Relaxed surfaces of CuGaSTe (I212121)

Miller indices refer to the conventional cell with roughly a = 5.7 Å, b = 5.7 Å, c = 11.2 Å. A slab's termination, or an adsorbate's site, needn't be the most stable one. Unless it was free, the lattice is the bulk crystal's, which may come from another functional.

A (101) slab (6 Cu, 6 Ga, 6 S and 6 Te atoms), relaxed in r2SCAN+rVV10 with the first 10 atoms held:
24
Lattice="5.6253 0 0 -2.8126 6.2845 0 0 0 28.6705" pbc="T T F"
Cu -1.406 3.484 11.395
S 2.813 1.835 12.203
Ga 4.219 0.068 12.851
Te -0.117 4.354 13.432
Ga 1.406 2.355 14.012
S 0 0.588 14.661
Cu -1.406 5.224 15.468
Te 2.929 3.066 15.968
Cu 4.219 0.909 16.468
S 0 5.545 17.275
S 2.87 4.282 7.416
Te 2.647 0.533 8.006
Ga 3.861 2.683 8.565
Ga 1.343 4.935 8.94
S 0.123 3.063 9.749
Cu 1.652 1.378 10.245
Te 2.909 5.669 10.88
Ga 1.336 3.749 17.879
Te -0.101 1.692 18.557
Ga -1.241 6.053 19.21
S 2.88 4.234 19.588
Cu 3.633 2.167 20.157
Cu 1.468 5.389 20.703
Te 2.469 0.432 21.555

A (012) slab (12 Cu, 12 Ga, 12 S and 12 Te atoms), relaxed in r2SCAN+rVV10:
48
Lattice="5.6885 0 0 0 15.8807 0 0 0 24.6056" pbc="T T F"
Te 4.15 9.903 6.746
Te 4.244 1.888 7.076
S 4.259 6.085 7.316
S 4.247 14.042 7.389
Ga 5.215 4.119 7.844
Cu 5.068 12.004 7.781
Ga 5.307 8.04 7.918
Cu 5.478 15.757 8.092
Cu 2.825 6.261 9.131
Cu 3.495 10.04 9.196
Te 1.515 11.771 9.177
Ga 2.934 13.968 9.18
S 1.389 8.045 9.331
S 1.554 -0.001 9.394
Ga 2.929 1.828 9.352
Te 1.515 4.056 9.427
Cu 5.687 0.208 11.084
Te 4.326 5.927 11.211
Ga 0.069 8.088 11.249
S 4.296 2.037 11.273
S 4.396 9.982 11.275
Ga 0.138 11.88 11.377
Te 4.288 13.956 11.418
Cu 0.083 3.805 11.551
Cu 2.927 10.143 13.054
Ga 2.983 2.068 13.228
Te 1.444 15.873 13.188
S 1.552 3.966 13.331
S 1.452 11.911 13.332
Ga 2.913 5.86 13.357
Te 1.482 8.022 13.395
Cu 2.843 13.741 13.521
Te 4.359 9.893 15.179
S 4.398 13.949 15.211
S 4.233 5.903 15.275
Ga 0.085 12.12 15.254
Te 4.359 2.177 15.428
Cu 0.65 3.908 15.41
Ga 0.09 15.861 15.426
Cu 5.669 7.687 15.474
Cu 2.634 14.072 16.514
Ga 2.463 5.908 16.687
Cu 2.224 1.944 16.824
Ga 2.371 9.829 16.761
S 1.403 15.787 17.217
S 1.415 7.863 17.29
Te 1.399 12.061 17.529
Te 1.306 4.045 17.86

A (110) slab (6 Cu, 6 Ga, 6 S and 6 Te atoms), relaxed in r2SCAN+rVV10 with the first 8 atoms held:
24
Lattice="6.8852 0 0 -2.2374 6.5116 0 0 0 24.3732" pbc="T T F"
S 4.025 0.816 11.13
Cu 6.104 1.827 11.161
S -0.5 4.122 11.191
Ga 1.688 4.98 11.161
Te 0.661 0.926 13.078
Cu 3.157 1.501 13.161
Te 2.89 4.049 13.243
Ga -1.549 4.86 13.161
S -0.661 4.121 6.98
S 3.949 0.913 7.303
Cu 1.17 5.205 7.606
Ga 5.912 2.058 7.671
Te 2.959 4.15 9.06
Cu -1.344 4.548 9.1
Te 0.509 0.657 9.201
Ga 2.907 1.584 9.228
S 4.085 0.801 15.123
S -0.451 4.072 15.054
Ga 6.25 1.719 15.201
Cu 1.74 4.941 15.397
Ga 2.726 1.99 16.52
Cu 5.04 5.02 16.465
Te 0.563 0.869 17.345
Te 2.961 4.229 17.572

A (011) slab (6 Cu, 6 Ga, 6 S and 6 Te atoms), relaxed in r2SCAN+rVV10 with the first 10 atoms held:
24
Lattice="5.6885 0 0 2.8443 6.2703 0 0 0 28.9515" pbc="T T F"
Cu 2.844 5.384 11.766
Te 4.266 1.209 12.158
Ga 5.689 3.25 12.837
S 4.31 5.028 13.519
Ga 2.844 0.534 14.2
Te 1.422 2.576 14.88
Cu 2.844 4.671 15.271
S 4.223 0.019 16.032
Cu 5.689 1.637 16.794
Te 4.266 3.733 17.185
Te 7.022 4.899 6.953
Ga 5.17 0.501 8.308
S 4.236 2.534 8.515
Ga 5.743 4.178 9.079
Te 4.301 6.266 9.832
Cu 2.802 2.149 10.265
S 7.059 3.778 11.006
Ga 5.762 5.714 17.904
S 1.512 1.243 18.455
Ga 2.851 3 19.245
Cu 5.505 1.245 19.857
Te 7.229 5.127 20.013
Cu 5.447 3.692 20.783
S 3.932 2.248 21.078

A (102) slab (12 Cu, 12 Ga, 12 S and 12 Te atoms), relaxed in r2SCAN+rVV10:
48
Lattice="5.6253 0 0 0 15.9706 0 0 0 24.663" pbc="T T F"
Te 2.821 12.922 6.934
Te 2.761 5.017 6.956
S 2.838 8.761 7.27
S 2.794 0.722 7.529
Cu 3.613 2.776 7.708
Cu 4.028 6.997 7.943
Ga 3.702 10.668 7.853
Ga 3.828 14.842 8.338
Cu 1.523 8.717 9.13
Ga 1.613 5.039 9.224
Ga 1.364 0.94 9.317
Te 5.541 3.031 9.322
Te 0.175 10.937 9.329
Cu 1.749 13.081 9.315
S 0.117 6.887 9.374
S 0.221 14.836 9.372
Cu 4.241 14.702 11.013
Ga 4.298 6.768 11.198
Te 2.971 0.938 11.345
S 2.874 4.922 11.26
S 2.952 12.781 11.293
Te 2.762 8.881 11.395
Ga 4.37 10.9 11.495
Cu 4.326 3.135 11.571
Cu 1.513 4.611 13.092
Ga 1.557 12.817 13.168
Te 0.159 6.809 13.318
Te 5.575 14.836 13.268
S 0.061 2.825 13.403
S 0.139 10.936 13.37
Ga 1.485 0.978 13.465
Cu 1.428 9.015 13.65
S 2.93 0.86 15.289
Te 2.728 4.716 15.341
Ga 4.176 6.806 15.346
S 3.033 8.881 15.291
Cu 4.562 10.636 15.348
Te 2.988 12.78 15.334
Ga 4.426 2.707 15.439
Cu 4.335 15 15.533
Ga 1.016 8.875 16.325
Cu 1.216 0.75 16.72
Ga 0.89 13.049 16.81
Cu 0.8 4.97 16.955
S 5.607 7.024 17.134
S 0.026 14.956 17.393
Te 5.574 2.729 17.707
Te 0.009 10.796 17.729
